Relaxed structures: AuZn3 with Pb on 5 of 24 Zn sites

The cell and atoms relaxed within their starting symmetry. The learned potential PET-MAD chose the sites of any additives.

The crystal (Au8Pb5Zn19), relaxed in r2SCAN:
{"group": "Pm", "cell": {"a": 7.861, "b": 7.831, "c": 9.864, "beta": 100.34}, "sites": [["Au", "1a", 0.0227, 0, 0.959], ["Au", "1a", 0.4686, 0, 0.7478], ["Au", "1a", 0.558, 0, 0.1276], ["Au", "1b", 0.2798, 0.5, 0.9664], ["Au", "1b", 0.4281, 0.5, 0.5286], ["Au", "1b", 0.7601, 0.5, 0.9551], ["Au", "2c", 0.9343, 0.2543, 0.5907], ["Pb", "1a", 0.357, 0, 0.3401], ["Pb", "1a", 0.8263, 0, 0.3727], ["Pb", "1b", 0.7739, 0.5, 0.3703], ["Pb", "2c", 0.0486, 0.2821, 0.178], ["Zn", "1a", 0.1314, 0, 0.7128], ["Zn", "1a", 0.7982, 0, 0.7222], ["Zn", "1b", 0.1617, 0.5, 0.674], ["Zn", "1b", 0.3681, 0.5, 0.2642], ["Zn", "1b", 0.7496, 0.5, 0.6848], ["Zn", "2c", 0.001, 0.3187, 0.8582], ["Zn", "2c", 0.2518, 0.2168, 0.548], ["Zn", "2c", 0.3128, 0.1654, 0.9542], ["Zn", "2c", 0.4782, 0.337, 0.7876], ["Zn", "2c", 0.5637, 0.3339, 0.1146], ["Zn", "2c", 0.5933, 0.2011, 0.5526], ["Zn", "2c", 0.7245, 0.1641, 0.9533]]}
